Relaxed surfaces of CrVMoO7 (P-1)

Miller indices refer to the conventional cell with roughly a = 5.5 Å, b = 6.6 Å, c = 7.9 Å, alpha = 83.8°, beta = 89.9°, gamma = 78.0°. A slab's termination, or an adsorbate's site, needn't be the most stable one. Unless it was free, the lattice is the bulk crystal's, which may come from another functional.

A (010) slab with OH added as an adsorbate (8 Cr, 1 H, 8 Mo, 57 O and 8 V atoms, net moment 1 μB), relaxed in r2SCAN+U with the first 24 atoms held:
82
Lattice="9.5727 0 0 -3.2785 9.0762 0 0 0 25.8521" pbc="T T F"
O 1.627 0.562 6.15
O 4.775 5.1 6.15
O -0.632 2.091 6.278
O 3.21 2.821 6.313
O 2.516 6.628 6.277
O 6.356 7.36 6.316
O 4.47 0.239 6.411
O 0.995 4.412 6.367
O 7.619 4.78 6.41
O 4.141 8.951 6.364
Cr 9.351 0.176 6.514
Cr 2.926 4.714 6.514
V 3.005 1.235 6.857
Mo -0.533 3.729 6.943
V 6.153 5.773 6.858
Mo 2.615 8.266 6.941
O 6.352 2.395 8.096
O -0.07 6.93 8.097
O -0.098 0.298 8.394
O 3.05 4.835 8.394
O 2.798 1.241 8.507
O 5.946 5.776 8.508
O -0.452 3.637 8.64
O 2.698 8.173 8.638
Mo 6.389 2.324 9.793
Mo -0.034 6.861 9.794
V 9.189 0.22 10.026
V 2.768 4.758 10.028
O 7.748 1.208 10.398
O 4.829 1.736 10.357
O 6.584 3.94 10.449
O 1.33 5.752 10.402
Cr 6.079 5.83 10.445
O -1.598 6.275 10.356
O 0.155 8.478 10.448
Cr 2.937 1.297 10.452
O 2.469 3.196 10.471
O 5.62 7.732 10.466
O 1.04 0.81 10.869
O 4.189 5.331 10.878
O 3.014 1.289 12.486
O 6.172 5.825 12.471
Cr 1.122 0.802 12.874
O 0.631 2.7 12.9
O 4.718 3.438 12.931
Cr 4.277 5.34 12.907
O -0.548 5.421 12.942
O 3.765 7.238 12.859
O -1.7 7.976 12.866
O 8.792 0.375 12.961
O 5.855 0.885 13.029
O 2.38 4.903 13.01
V -1.985 6.414 13.316
V 4.406 1.879 13.398
Mo 3.963 8.841 13.543
Mo 0.815 4.316 13.559
O 7.703 3.042 14.647
O 1.204 7.438 14.683
O 1.233 0.831 14.821
O 4.424 5.478 14.829
O 4.103 1.826 15.021
O -2.264 6.345 14.956
O 4.048 8.735 15.237
O 0.833 4.23 15.258
Mo 7.725 2.9 16.336
Mo 1.292 7.405 16.383
V 1.046 0.863 16.459
V 4.203 5.419 16.478
O 6.153 2.191 16.801
Cr -2.155 6.453 16.832
O -0.434 1.846 16.89
O 2.725 6.385 16.94
Cr 4.297 1.921 17.035
O 3.993 3.827 16.952
O 7.796 4.513 17.041
O -0.231 6.732 17
O -2.407 8.369 17.032
O 1.393 9.058 16.973
O 2.458 1.583 17.103
O 5.581 6.082 17.212
O 4.406 1.949 18.825
H 3.565 1.901 19.288

A (010) slab with OH added as an adsorbate (8 Cr, 1 H, 8 Mo, 57 O and 8 V atoms, net moment 1 μB), relaxed in r2SCAN+U with the first 24 atoms held:
82
Lattice="9.5727 0 0 -3.2785 9.0762 0 0 0 25.8521" pbc="T T F"
O 1.627 0.562 6.15
O 4.775 5.1 6.15
O -0.632 2.091 6.278
O 3.21 2.821 6.313
O 2.516 6.628 6.277
O 6.356 7.36 6.316
O 4.47 0.239 6.411
O 0.995 4.412 6.367
O 7.619 4.78 6.41
O 4.141 8.951 6.364
Cr 9.351 0.176 6.514
Cr 2.926 4.714 6.514
V 3.005 1.235 6.857
Mo -0.533 3.729 6.943
V 6.153 5.773 6.858
Mo 2.615 8.266 6.941
O 6.352 2.395 8.096
O -0.07 6.93 8.097
O -0.098 0.298 8.394
O 3.05 4.835 8.394
O 2.798 1.241 8.507
O 5.946 5.776 8.508
O -0.452 3.637 8.64
O 2.698 8.173 8.638
Mo 6.389 2.323 9.794
Mo -0.036 6.863 9.794
V 9.194 0.224 10.029
V 2.763 4.757 10.026
O 7.75 1.209 10.401
O 4.829 1.735 10.357
O 6.581 3.94 10.447
O 1.327 5.752 10.398
Cr 6.08 5.833 10.44
O -1.598 6.273 10.356
O 0.152 8.479 10.449
Cr 2.934 1.297 10.456
O 2.468 3.195 10.472
O 5.626 7.736 10.468
O 1.038 0.813 10.883
O 4.189 5.337 10.866
O 3.021 1.288 12.49
O 6.164 5.829 12.463
O 3.764 7.249 12.832
Cr 1.132 0.801 12.904
O 0.643 2.699 12.928
O 4.712 3.452 12.914
Cr 4.267 5.35 12.876
O -0.555 5.419 12.948
O -1.697 7.972 12.873
O 8.802 0.374 12.996
O 5.868 0.901 13.021
O 2.37 4.914 12.979
V -1.993 6.41 13.317
V 4.416 1.892 13.388
Mo 3.96 8.842 13.542
Mo 0.817 4.323 13.564
O 1.207 7.438 14.617
O 7.729 3.094 14.67
O 1.261 0.83 14.848
O 4.401 5.48 14.813
O 4.12 1.845 15.011
O -2.287 6.344 14.953
O 4.008 8.697 15.234
O 0.875 4.274 15.263
Mo 1.299 7.449 16.314
Mo 7.755 2.955 16.366
V 4.174 5.418 16.448
V 1.034 0.857 16.492
Cr -2.161 6.472 16.827
O 4.682 0.051 16.853
O -0.425 1.865 16.906
O 6.207 2.28 16.862
O 3.919 3.781 16.885
O 2.72 6.413 16.905
O -0.23 6.819 16.943
Cr 4.276 1.965 17.02
O 7.859 4.576 17.077
O -2.477 8.353 17.051
O 2.402 1.529 17.224
O 5.555 6.028 17.189
O 4.446 1.893 18.784
H 3.57 1.694 19.151

A (010) slab with O added as an adsorbate (8 Cr, 8 Mo, 57 O and 8 V atoms), relaxed in r2SCAN+U with the first 24 atoms held:
81
Lattice="9.5727 0 0 -3.2785 9.0762 0 0 0 25.8521" pbc="T T F"
O 1.627 0.562 6.15
O 4.775 5.1 6.15
O -0.632 2.091 6.278
O 3.21 2.821 6.313
O 2.516 6.628 6.277
O 6.356 7.36 6.316
O 4.47 0.239 6.411
O 0.995 4.412 6.367
O 7.619 4.78 6.41
O 4.141 8.951 6.364
Cr 9.351 0.176 6.514
Cr 2.926 4.714 6.514
V 3.005 1.235 6.857
Mo -0.533 3.729 6.943
V 6.153 5.773 6.858
Mo 2.615 8.266 6.941
O 6.352 2.395 8.096
O -0.07 6.93 8.097
O -0.098 0.298 8.394
O 3.05 4.835 8.394
O 2.798 1.241 8.507
O 5.946 5.776 8.508
O -0.452 3.637 8.64
O 2.698 8.173 8.638
Mo 6.39 2.322 9.793
Mo -0.038 6.86 9.794
V 9.196 0.226 10.03
V 2.766 4.761 10.027
O 7.759 1.218 10.395
O 4.833 1.722 10.36
O 6.571 3.94 10.444
O 1.322 5.746 10.394
Cr 6.077 5.835 10.443
O -1.599 6.273 10.362
O 0.153 8.476 10.449
Cr 2.937 1.293 10.45
O 2.486 3.196 10.476
O 5.623 7.741 10.471
O 1.044 0.809 10.892
O 4.18 5.365 10.87
O 3.034 1.276 12.486
O 6.166 5.814 12.452
Cr 1.129 0.809 12.902
O 0.648 2.704 12.911
O 4.709 3.45 12.857
Cr 4.276 5.358 12.892
O 3.82 7.261 12.924
O -1.721 7.991 12.931
O 8.794 0.403 12.983
O 5.925 0.964 13.004
O 2.371 4.937 12.964
O -0.52 5.449 12.983
V 4.442 1.896 13.337
V -2.003 6.403 13.328
Mo 0.834 4.324 13.562
Mo 3.978 8.874 13.597
O 1.513 7.846 14.602
O 7.743 3.227 14.762
O 4.372 5.38 14.827
O 1.232 0.881 14.893
O 7.232 6.282 14.929
O 4.147 1.875 14.978
O 0.932 4.249 15.26
O 4.136 8.832 15.291
Mo 1.388 7.616 16.292
V 1.067 1.048 16.522
Mo 7.785 3.086 16.454
V 4.174 5.454 16.478
O -0.208 6.951 16.602
Cr 4.338 2.028 16.847
O 2.712 6.48 16.884
Cr -2.142 6.556 16.871
O -0.353 2.036 16.991
O 6.251 2.368 16.969
O 4.74 0.123 17.092
O 3.975 3.878 17.08
O 5.549 6.121 17.148
O -2.564 8.458 17.143
O 2.455 1.62 17.218
O -1.669 4.68 17.194
O -2.144 7.829 18.335

A (010) slab with O added as an adsorbate (8 Cr, 8 Mo, 57 O and 8 V atoms, net moment 2 μB), relaxed in r2SCAN+U with the first 24 atoms held:
81
Lattice="9.5727 0 0 -3.2785 9.0762 0 0 0 25.8521" pbc="T T F"
O 1.627 0.562 6.15
O 4.775 5.1 6.15
O -0.632 2.091 6.278
O 3.21 2.821 6.313
O 2.516 6.628 6.277
O 6.356 7.36 6.316
O 4.47 0.239 6.411
O 0.995 4.412 6.367
O 7.619 4.78 6.41
O 4.141 8.951 6.364
Cr 9.351 0.176 6.514
Cr 2.926 4.714 6.514
V 3.005 1.235 6.857
Mo -0.533 3.729 6.943
V 6.153 5.773 6.858
Mo 2.615 8.266 6.941
O 6.352 2.395 8.096
O -0.07 6.93 8.097
O -0.098 0.298 8.394
O 3.05 4.835 8.394
O 2.798 1.241 8.507
O 5.946 5.776 8.508
O -0.452 3.637 8.64
O 2.698 8.173 8.638
Mo 6.389 2.324 9.794
Mo -0.035 6.861 9.794
V 9.191 0.224 10.027
V 2.766 4.759 10.027
O 7.75 1.21 10.398
O 4.83 1.732 10.357
O 6.58 3.941 10.447
O 1.327 5.751 10.4
Cr 6.079 5.832 10.441
O -1.598 6.272 10.357
O 0.152 8.477 10.448
Cr 2.937 1.297 10.457
O 2.473 3.198 10.474
O 5.625 7.735 10.468
O 1.039 0.816 10.874
O 4.188 5.341 10.874
O 3.013 1.284 12.486
O 6.169 5.826 12.468
Cr 1.13 0.803 12.882
O 0.642 2.7 12.918
O 4.714 3.453 12.909
Cr 4.272 5.34 12.889
O 3.767 7.24 12.863
O -1.699 7.974 12.862
O 8.799 0.376 12.978
O 5.872 0.89 13.027
O 2.372 4.915 12.993
O -0.546 5.43 12.951
V -1.99 6.415 13.313
V 4.412 1.889 13.394
Mo 3.964 8.844 13.548
Mo 0.817 4.321 13.563
O 7.742 3.103 14.634
O 1.213 7.494 14.661
O 1.238 0.822 14.833
O 4.405 5.454 14.834
O 4.117 1.85 15
O -2.281 6.358 14.954
O 4.028 8.731 15.246
O 0.867 4.265 15.263
Mo 7.735 2.944 16.325
Mo 1.302 7.467 16.356
V 1.047 0.878 16.47
V 4.183 5.413 16.469
O 6.162 2.256 16.767
Cr -2.157 6.479 16.823
O 4.666 0.062 16.942
O -0.434 1.869 16.876
O 2.724 6.42 16.911
O 3.952 3.789 16.95
O 7.818 4.556 17.047
O -0.221 6.797 16.957
O -2.428 8.38 17.048
O 2.45 1.589 17.132
Cr 4.286 1.962 17.184
O 5.562 6.062 17.191
O 4.483 1.944 18.728

A (010) slab with O2H added as an adsorbate (8 Cr, 1 H, 8 Mo, 58 O and 8 V atoms, net moment 1 μB), relaxed in r2SCAN+U with the first 24 atoms held:
83
Lattice="9.5727 0 0 -3.2785 9.0762 0 0 0 25.8521" pbc="T T F"
O 1.627 0.562 6.15
O 4.775 5.1 6.15
O -0.632 2.091 6.278
O 3.21 2.821 6.313
O 2.516 6.628 6.277
O 6.356 7.36 6.316
O 4.47 0.239 6.411
O 0.995 4.412 6.367
O 7.619 4.78 6.41
O 4.141 8.951 6.364
Cr 9.351 0.176 6.514
Cr 2.926 4.714 6.514
V 3.005 1.235 6.857
Mo -0.533 3.729 6.943
V 6.153 5.773 6.858
Mo 2.615 8.266 6.941
O 6.352 2.395 8.096
O -0.07 6.93 8.097
O -0.098 0.298 8.394
O 3.05 4.835 8.394
O 2.798 1.241 8.507
O 5.946 5.776 8.508
O -0.452 3.637 8.64
O 2.698 8.173 8.638
Mo 6.389 2.323 9.793
Mo -0.035 6.861 9.794
V 9.192 0.221 10.028
V 2.768 4.762 10.028
O 7.753 1.213 10.399
Cr 2.93 1.295 10.443
O 4.827 1.733 10.355
O 6.578 3.939 10.448
O 1.327 5.75 10.4
O -1.596 6.27 10.358
O 0.153 8.478 10.445
O 2.476 3.198 10.47
Cr 6.082 5.834 10.451
O 5.62 7.734 10.472
O 1.039 0.803 10.876
O 4.187 5.35 10.878
O 3.022 1.286 12.468
O 6.172 5.824 12.482
Cr 1.129 0.804 12.9
O 5.885 0.887 12.946
O 0.625 2.7 12.873
O 4.731 3.433 12.864
Cr 4.279 5.337 12.898
O 3.791 7.233 12.92
O -1.701 7.978 12.904
O 8.802 0.369 13
O 2.376 4.908 12.981
O -0.553 5.43 13.006
V 4.441 1.873 13.314
V -2.002 6.419 13.367
Mo 0.821 4.306 13.552
Mo 3.965 8.854 13.566
O 7.656 2.98 14.682
O 1.309 7.62 14.654
O 1.27 0.902 14.832
O 4.402 5.362 14.837
O 4.157 1.808 14.951
O -2.3 6.371 14.996
O 0.886 4.201 15.247
O 4.004 8.8 15.266
Mo 7.739 2.905 16.38
Mo 1.343 7.482 16.35
V 1.055 0.884 16.481
V 4.192 5.396 16.485
Cr 4.277 1.934 16.827
O -0.416 1.868 16.943
O 2.732 6.407 16.916
Cr -2.134 6.468 16.925
O -0.193 6.782 16.861
O 6.209 2.241 16.979
O 7.858 4.542 17.03
O -2.451 8.381 17.006
O 4.698 0.022 17.076
O 3.984 3.817 17.062
O 2.435 1.537 17.214
O 5.558 6.076 17.192
O -2.039 6.571 18.936
O -0.98 5.971 19.472
H -1.104 6.116 20.429

A (010) slab with O2H added as an adsorbate (8 Cr, 1 H, 8 Mo, 58 O and 8 V atoms, net moment 1 μB), relaxed in r2SCAN+U with the first 24 atoms held:
83
Lattice="9.5727 0 0 -3.2785 9.0762 0 0 0 25.8521" pbc="T T F"
O 1.627 0.562 6.15
O 4.775 5.1 6.15
O -0.632 2.091 6.278
O 3.21 2.821 6.313
O 2.516 6.628 6.277
O 6.356 7.36 6.316
O 4.47 0.239 6.411
O 0.995 4.412 6.367
O 7.619 4.78 6.41
O 4.141 8.951 6.364
Cr 9.351 0.176 6.514
Cr 2.926 4.714 6.514
V 3.005 1.235 6.857
Mo -0.533 3.729 6.943
V 6.153 5.773 6.858
Mo 2.615 8.266 6.941
O 6.352 2.395 8.096
O -0.07 6.93 8.097
O -0.098 0.298 8.394
O 3.05 4.835 8.394
O 2.798 1.241 8.507
O 5.946 5.776 8.508
O -0.452 3.637 8.64
O 2.698 8.173 8.638
Mo 6.389 2.324 9.793
Mo -0.037 6.861 9.794
V 9.19 0.221 10.027
V 2.768 4.763 10.028
O 7.752 1.214 10.399
Cr 2.93 1.295 10.443
O 4.827 1.733 10.355
O 6.576 3.94 10.449
O 1.325 5.749 10.401
O -1.597 6.271 10.358
O 0.152 8.478 10.446
O 2.477 3.199 10.469
Cr 6.08 5.834 10.451
O 5.619 7.735 10.473
O 1.038 0.803 10.875
O 4.185 5.353 10.879
O 3.02 1.288 12.467
O 6.17 5.825 12.483
Cr 1.124 0.807 12.896
O 0.62 2.705 12.866
O 4.73 3.435 12.861
Cr 4.278 5.338 12.899
O 3.79 7.235 12.924
O -1.707 7.982 12.909
O 8.798 0.373 12.996
O 5.883 0.89 12.951
O 2.375 4.908 12.986
O -0.552 5.437 13.002
V 4.438 1.876 13.314
V -2.003 6.42 13.367
Mo 0.817 4.308 13.55
Mo 3.964 8.856 13.568
O 7.646 2.992 14.675
O 1.305 7.622 14.653
O 1.267 0.913 14.828
O 4.398 5.363 14.84
O 4.15 1.82 14.95
O 7.273 6.361 14.996
O 0.875 4.2 15.246
O 4.012 8.805 15.268
Mo 1.335 7.489 16.35
Mo 7.729 2.912 16.372
V 1.048 0.893 16.475
V 4.184 5.401 16.486
Cr 4.269 1.94 16.826
O -0.425 1.876 16.935
O 2.725 6.411 16.917
Cr -2.152 6.475 16.93
O -0.202 6.795 16.863
O 6.202 2.246 16.973
O 7.839 4.548 17.034
O -2.453 8.388 16.994
O 4.694 0.031 17.068
O 3.978 3.825 17.068
O 2.427 1.545 17.211
O 5.552 6.086 17.192
O -1.918 6.569 18.918
O 7.031 5.596 19.578
H 7.278 5.771 20.507

A (010) slab with O2H added as an adsorbate (8 Cr, 1 H, 8 Mo, 58 O and 8 V atoms, net moment 1 μB), relaxed in r2SCAN+U with the first 24 atoms held:
83
Lattice="9.5727 0 0 -3.2785 9.0762 0 0 0 25.8521" pbc="T T F"
O 1.627 0.562 6.15
O 4.775 5.1 6.15
O -0.632 2.091 6.278
O 3.21 2.821 6.313
O 2.516 6.628 6.277
O 6.356 7.36 6.316
O 4.47 0.239 6.411
O 0.995 4.412 6.367
O 7.619 4.78 6.41
O 4.141 8.951 6.364
Cr 9.351 0.176 6.514
Cr 2.926 4.714 6.514
V 3.005 1.235 6.857
Mo -0.533 3.729 6.943
V 6.153 5.773 6.858
Mo 2.615 8.266 6.941
O 6.352 2.395 8.096
O -0.07 6.93 8.097
O -0.098 0.298 8.394
O 3.05 4.835 8.394
O 2.798 1.241 8.507
O 5.946 5.776 8.508
O -0.452 3.637 8.64
O 2.698 8.173 8.638
Mo 6.389 2.323 9.793
Mo -0.035 6.861 9.794
V 9.19 0.221 10.027
V 2.767 4.761 10.028
O 7.751 1.213 10.4
Cr 2.929 1.295 10.443
O 4.826 1.735 10.356
O 6.578 3.939 10.447
O 1.328 5.75 10.403
O -1.596 6.272 10.357
O 0.153 8.479 10.445
O 2.474 3.199 10.469
Cr 6.081 5.834 10.451
O 5.618 7.734 10.472
O 1.037 0.802 10.874
O 4.186 5.347 10.882
O 3.02 1.29 12.467
O 6.171 5.822 12.477
Cr 1.125 0.806 12.9
O 5.873 0.871 12.946
O 0.621 2.705 12.864
O 4.738 3.431 12.871
Cr 4.286 5.333 12.897
O 3.791 7.228 12.922
O -1.703 7.983 12.9
O 8.799 0.367 13.006
O 2.388 4.902 13.003
O -0.546 5.432 12.994
V 4.439 1.869 13.316
V -1.998 6.42 13.357
Mo 0.82 4.306 13.551
Mo 3.962 8.85 13.567
O 7.632 2.931 14.678
O 1.265 7.586 14.66
O 1.266 0.918 14.826
O 4.441 5.373 14.852
O 4.152 1.803 14.952
O 7.273 6.361 14.98
O 0.866 4.197 15.246
O 3.989 8.783 15.267
Mo 7.718 2.882 16.377
Mo 1.326 7.464 16.355
V 1.041 0.878 16.475
V 4.17 5.377 16.483
Cr 4.262 1.908 16.831
O -0.431 1.852 16.938
O 2.727 6.374 16.901
Cr -2.128 6.462 16.928
O -0.196 6.773 16.896
O 6.183 2.237 16.99
O 3.945 3.809 17.034
O 7.836 4.526 16.997
O -2.468 8.369 16.969
O 4.699 0.008 17.058
O 2.428 1.515 17.211
O 5.539 6.056 17.285
H 5.783 6.108 18.735
O -2.004 6.491 18.942
O 6.429 6.25 19.55

A (010) slab (8 Cr, 8 Mo, 56 O and 8 V atoms), relaxed in r2SCAN+U with the first 24 atoms held:
80
Lattice="9.5727 0 0 -3.2785 9.0762 0 0 0 25.8521" pbc="T T F"
O 1.627 0.562 6.15
O 4.775 5.1 6.15
O -0.632 2.091 6.278
O 3.21 2.821 6.313
O 2.516 6.628 6.277
O 6.356 7.36 6.316
O 4.47 0.239 6.411
O 0.995 4.412 6.367
O 7.619 4.78 6.41
O 4.141 8.951 6.364
Cr 9.351 0.176 6.514
Cr 2.926 4.714 6.514
V 3.005 1.235 6.857
Mo -0.533 3.729 6.943
V 6.153 5.773 6.858
Mo 2.615 8.266 6.941
O 6.352 2.395 8.096
O -0.07 6.93 8.097
O -0.098 0.298 8.394
O 3.05 4.835 8.394
O 2.798 1.241 8.507
O 5.946 5.776 8.508
O -0.452 3.637 8.64
O 2.698 8.173 8.638
Mo 6.389 2.322 9.793
Mo -0.036 6.86 9.794
V 9.193 0.222 10.028
V 2.768 4.76 10.028
O 7.752 1.212 10.399
Cr 2.93 1.295 10.446
O 4.827 1.734 10.356
O 6.578 3.939 10.447
O 1.329 5.752 10.401
Cr 6.078 5.833 10.446
O -1.598 6.271 10.357
O 0.152 8.478 10.445
O 2.472 3.197 10.47
O 5.621 7.734 10.469
O 1.038 0.806 10.88
O 4.187 5.343 10.88
O 3.024 1.286 12.471
O 6.172 5.823 12.472
Cr 1.132 0.796 12.905
O 0.633 2.69 12.908
O 4.738 3.431 12.879
Cr 4.281 5.333 12.905
O 3.782 7.227 12.909
O -1.689 7.971 12.878
O 8.808 0.358 12.994
O 5.882 0.877 12.954
O 2.384 4.895 12.991
O -0.542 5.418 12.956
V 4.442 1.869 13.323
V -1.983 6.409 13.323
Mo 0.823 4.308 13.559
Mo 3.969 8.845 13.56
O 7.669 3.003 14.712
O 1.24 7.543 14.713
O 1.262 0.848 14.844
O 4.408 5.383 14.844
O 4.158 1.797 14.958
O -2.266 6.337 14.957
O 0.863 4.24 15.256
O 4.008 8.778 15.257
Mo 7.747 2.909 16.409
Mo 1.32 7.447 16.41
V 1.056 0.857 16.494
V 4.202 5.393 16.495
Cr 4.285 1.919 16.837
Cr -2.142 6.458 16.837
O -0.406 1.857 16.942
O 2.741 6.393 16.94
O 6.217 2.228 16.982
O 3.994 3.809 17.043
O -0.21 6.767 16.985
O -2.433 8.349 17.041
O 4.702 0.008 17.076
O 7.848 4.547 17.073
O 2.438 1.525 17.199
O 5.584 6.064 17.197
